Relaxed structures: R3c Ag3AsS3(11-20) on P42/mnm MgF2(110)

1 cell of Ag3AsS3(11-20) on 3 of MgF2(110), with [1-10-1] along [1-11]; the film is strained by +4.9% and +2.8% in the plane and −3.7% along its normal. The learned potential PET-MAD placed the film on the substrate, for up to three pairs of terminations. DFT then relaxed up to 6 Å on each side of the interface, with the rest of the substrate held and the rest of the film rigid, and the same atoms of each slab alone.

The interface (30 Ag, 10 As, 72 F, 36 Mg and 30 S atoms), relaxed in r2SCAN+rVV10:
178
Lattice="3.0267 6.4861 0 -6.0533 6.4861 0 0 0 60.48" pbc="T T F"
F -0.003 0.006 7.807
F -3.029 6.492 7.807
F -0.003 6.492 7.807
F -1.512 2.018 9.005
F -1.511 4.469 8.994
F 1.515 4.469 8.994
Mg -4.542 6.487 8.958
Mg -1.515 6.487 8.958
Mg 1.512 6.487 8.958
F -4.538 8.504 9.005
F -1.512 8.504 9.005
F -1.511 10.955 8.994
Mg -3.025 3.244 9.213
Mg 0.002 3.244 9.213
Mg -3.025 9.73 9.213
F -3.029 6.482 10.364
F -0.002 6.482 10.364
F 3.025 6.482 10.364
F -3.027 3.248 11.12
F 0 3.248 11.12
F -3.027 9.734 11.12
Mg 0 0 12.337
Mg -3.026 6.486 12.337
Mg 0 6.486 12.337
Mg -1.513 3.245 12.417
Mg 1.513 3.245 12.417
F -4.539 5.201 12.375
F -1.513 5.201 12.375
F 1.514 5.201 12.375
F -4.539 7.774 12.369
F -1.513 7.774 12.369
F 1.514 7.774 12.369
Mg -1.513 9.731 12.417
F -3.027 3.243 13.667
F 0 3.243 13.667
F -3.027 9.729 13.667
F 0 0 14.351
F -3.027 6.486 14.351
F 0 6.486 14.351
F -1.513 1.963 15.631
Mg -3.027 3.243 15.631
Mg 0 3.243 15.631
F -1.513 4.523 15.631
F 1.513 4.523 15.631
Mg -4.54 6.486 15.631
Mg -1.513 6.486 15.631
Mg 1.513 6.486 15.631
F -4.54 8.45 15.631
F -1.513 8.45 15.631
Mg -3.027 9.729 15.631
F -1.513 11.009 15.631
F 0 0 16.91
F -3.027 6.486 16.91
F 0 6.486 16.91
F -3.027 3.243 17.594
F 0 3.243 17.594
F -3.027 9.729 17.594
Mg 0 0 18.874
Mg -1.513 3.243 18.874
Mg 1.513 3.243 18.874
F -4.54 5.206 18.874
F -1.513 5.206 18.874
F 1.513 5.206 18.874
Mg -3.027 6.486 18.874
Mg 0 6.486 18.874
F -4.54 7.766 18.874
F -1.513 7.766 18.874
F 1.513 7.766 18.874
Mg -1.513 9.729 18.874
F -3.027 3.243 20.154
F 0 3.243 20.154
F -3.027 9.729 20.154
F 0 0 20.837
F -3.027 6.486 20.837
F 0 6.486 20.837
F -1.514 1.962 22.131
Mg 0.001 3.245 22.131
F -1.514 4.528 22.129
F 1.514 4.527 22.125
Mg -4.529 6.487 22.104
Mg -1.513 6.487 22.13
Mg 1.503 6.487 22.101
F -4.536 8.448 22.134
F -1.513 8.444 22.126
Mg -3.022 9.732 22.141
Mg -0.002 9.73 22.14
F -1.51 11.014 22.123
F -3.022 6.48 23.432
F 0.001 6.496 23.434
F 3.024 6.484 23.363
F 0.002 3.276 24.097
F -3.008 9.728 24.113
F -0.008 9.724 24.11
Mg -6.047 6.495 25.267
Mg -1.511 3.249 25.417
F -4.566 5.236 25.4
F 1.54 5.242 25.417
Mg -3.044 6.499 25.407
Mg 0.02 6.525 25.406
F -4.56 7.756 25.36
F 1.556 7.755 25.409
Mg -4.523 9.734 25.424
F -1.505 5.253 25.495
F -1.531 7.75 25.488
Mg -1.514 9.733 25.495
F 0.004 3.208 26.64
F -2.993 3.3 26.653
F -3.046 9.772 26.69
S -3.981 6.33 28.132
S 0.078 6.417 28.077
Ag -1.883 4.798 28.435
Ag 0.935 4.192 28.611
Ag -2.23 10.921 29.083
As 1.444 7.279 29.682
As -2.894 7.346 29.843
S -2.543 2.864 29.87
S -3.857 9.402 30.175
Ag -0.81 4.289 31.066
S -4.009 6.261 31.543
S 0.525 6.349 31.573
Ag -0.982 9.981 31.694
Ag 2.165 4.722 32.362
Ag 0.498 1.287 32.724
S -1.023 3.098 33.367
Ag -2.465 6.528 33.385
S -2.519 9.461 33.504
Ag 0.564 7.721 34.127
S -5.515 6.138 35.011
As 0.1 4.095 35.09
S -0.971 6.136 35.234
As -1.418 10.584 35.152
Ag -3.983 7.723 36.121
S -1.005 2.978 36.742
Ag 2.077 6.531 36.864
S -2.535 9.582 36.88
Ag -0.955 7.798 37.454
Ag -2.469 4.556 37.952
Ag 0.562 3.285 38.542
S -4.05 6.34 38.524
S 0.508 6.218 38.662
Ag -2.463 10.964 39.285
S -2.488 2.895 40.168
As -2.927 7.338 40.248
As 1.608 7.341 40.31
S -3.997 9.379 40.392
Ag -0.956 4.48 41.279
S -4.032 6.221 41.9
S 0.492 6.339 42.038
Ag -0.95 9.774 42.022
Ag 2.071 4.555 42.612
Ag 0.557 1.313 43.109
S -1.023 3.098 43.682
Ag -2.465 6.528 43.7
S -2.519 9.461 43.819
Ag 0.564 7.721 44.443
S -5.515 6.138 45.326
As 0.1 4.095 45.405
S -0.971 6.136 45.549
As -1.418 10.584 45.467
Ag -3.983 7.723 46.436
S -1.005 2.978 47.057
Ag 2.077 6.531 47.179
S -2.535 9.582 47.195
Ag -0.955 7.798 47.769
Ag -2.36 4.708 48.269
Ag 0.629 3.21 48.834
S 0.487 6.182 48.946
S -4.035 6.368 49.005
Ag -2.403 10.827 49.477
S -2.57 2.835 50.41
As 1.512 7.25 50.678
S -4.049 9.423 50.82
As -3.096 7.3 50.903
Ag -0.845 4.436 51.139
Ag -3.589 4.321 51.945
Ag -3.271 11.567 52.099
S 0.458 6.151 52.319
S -4.279 6.495 52.663

The strained slab of R3c Ag3AsS3(11-20) alone (30 Ag, 10 As and 30 S atoms), relaxed in r2SCAN+rVV10:
70
Lattice="3.0267 6.4861 0 -6.0533 6.4861 0 0 0 38.4" pbc="T T F"
S 0.296 6.471 6.833
S -4.086 6.112 7.193
Ag -1.737 5.069 7.405
Ag 0.993 4.293 7.531
Ag -2.342 10.873 8.404
S -2.549 2.915 8.646
As 1.475 7.299 8.574
As -3.034 7.238 8.81
S -4.118 9.281 9.108
Ag -0.869 4.298 10.004
S 0.51 6.351 10.459
S -4.046 6.173 10.558
Ag -0.865 9.622 10.657
Ag -3.836 11.215 11.202
Ag 0.465 1.25 11.663
S -1.01 3.091 12.291
Ag -2.451 6.521 12.308
S -2.505 9.455 12.428
Ag 0.577 7.714 13.051
S -5.501 6.131 13.935
As 0.113 4.088 14.014
As -1.405 10.577 14.076
S -0.957 6.129 14.158
Ag -3.969 7.717 15.045
S -0.992 2.972 15.666
Ag 2.09 6.524 15.788
S -2.521 9.575 15.804
Ag -0.941 7.791 16.378
Ag -2.456 4.549 16.875
S -4.036 6.334 17.448
Ag 0.576 3.278 17.466
S 0.521 6.212 17.586
Ag -2.45 10.957 18.209
S -2.475 2.888 19.092
As -2.913 7.331 19.172
As 1.622 7.334 19.234
S -3.984 9.372 19.316
Ag -0.943 4.474 20.203
S -4.018 6.215 20.824
Ag -0.936 9.767 20.945
S 0.506 6.332 20.962
Ag 2.085 4.548 21.535
Ag 0.571 1.306 22.033
S -1.01 3.091 22.606
Ag -2.451 6.521 22.623
S -2.505 9.455 22.743
Ag 0.577 7.714 23.366
S -5.501 6.131 24.25
As 0.113 4.088 24.329
As -1.405 10.577 24.391
S -0.957 6.129 24.473
Ag -3.969 7.717 25.36
S -0.992 2.972 25.981
Ag 2.09 6.524 26.103
S -2.521 9.575 26.119
Ag -0.941 7.791 26.693
Ag -2.346 4.702 27.193
Ag 0.643 3.204 27.758
S 0.501 6.175 27.869
S -4.021 6.361 27.929
Ag -2.389 10.82 28.401
S -2.557 2.828 29.334
As 1.526 7.243 29.602
S -4.035 9.416 29.744
As -3.083 7.293 29.827
Ag -0.832 4.43 30.063
Ag -3.575 4.314 30.868
Ag -3.257 11.561 31.023
S 0.472 6.145 31.242
S -4.266 6.488 31.587
